Relaxed structures: P6/mmm YSi2(11-20) on P63/mmc InSe(0001)

1 cell of YSi2(11-20) on 2 of InSe(0001), with [0001] along [11-20]; the film is strained by +1.3% and −1.0% in the plane and +0.5% along its normal. The learned potential PET-MAD placed the film on the substrate, for up to three pairs of terminations. DFT then relaxed up to 6 Å on each side of the interface, with the rest of the substrate held and the rest of the film rigid, and the same atoms of each slab alone.

The interface (12 In, 12 Se, 12 Si and 6 Y atoms), relaxed in r2SCAN+rVV10:
42
Lattice="4.0256 0 0 0 6.9726 0 0 0 50.4" pbc="T T F"
Se 0.006 2.33 7.53
Se 2.019 5.816 7.53
In 2.019 1.17 8.799
In 0.006 4.656 8.799
In 2.013 1.162 11.597
In 0 4.648 11.597
Se 0 2.324 12.865
Se 2.013 5.81 12.865
Se 2.013 1.162 15.994
Se 0 4.648 15.994
In 0 2.324 17.261
In 2.013 5.81 17.261
In 0 2.324 20.053
In 2.013 5.81 20.053
Se 2.013 1.162 21.32
Se 0 4.648 21.32
Se 0 2.324 24.449
Se 2.013 5.81 24.449
In 2.013 1.17 25.713
In 0 4.642 25.7
In 2.02 1.131 28.508
In 0.007 4.622 28.478
Se 2.02 5.777 29.74
Se 0.007 2.299 29.819
Si 2.008 4.554 32.721
Si 2.008 6.962 32.72
Y 4.021 2.272 32.886
Si 2.008 1.098 34.775
Si 2.008 3.44 34.775
Y 4.02 5.754 34.755
Y 4.021 2.267 36.815
Si 2.008 4.601 36.8
Si 2.005 6.902 36.796
Si 2.012 1.111 38.786
Si 2.006 3.422 38.79
Y 4.019 5.753 38.77
Y 4.017 2.269 40.845
Si 2.003 4.562 40.812
Si 2.003 6.947 40.809
Y 4.015 5.76 42.618
Si 2.004 1.054 42.898
Si 2.008 3.487 42.902

The strained slab of P6/mmm YSi2(11-20) alone (12 Si and 6 Y atoms), relaxed in r2SCAN+rVV10:
18
Lattice="4.0256 0 0 0 6.9726 0 0 0 24" pbc="T T F"
Si 2.005 4.549 6.916
Si 2.005 6.956 6.916
Y 4.018 2.265 7.17
Si 2.005 1.087 8.989
Si 2.006 3.441 8.987
Y 4.018 5.75 8.978
Y 4.019 2.259 11.022
Si 2.006 4.594 11.014
Si 2.004 6.894 11.009
Si 2.011 1.1 13.001
Si 2.005 3.412 13.004
Y 4.017 5.742 12.985
Si 2.002 4.552 15.027
Si 2.002 6.937 15.023
Y 4.016 2.258 15.06
Y 4.014 5.75 16.832
Si 2.002 1.044 17.113
Si 2.007 3.477 17.117
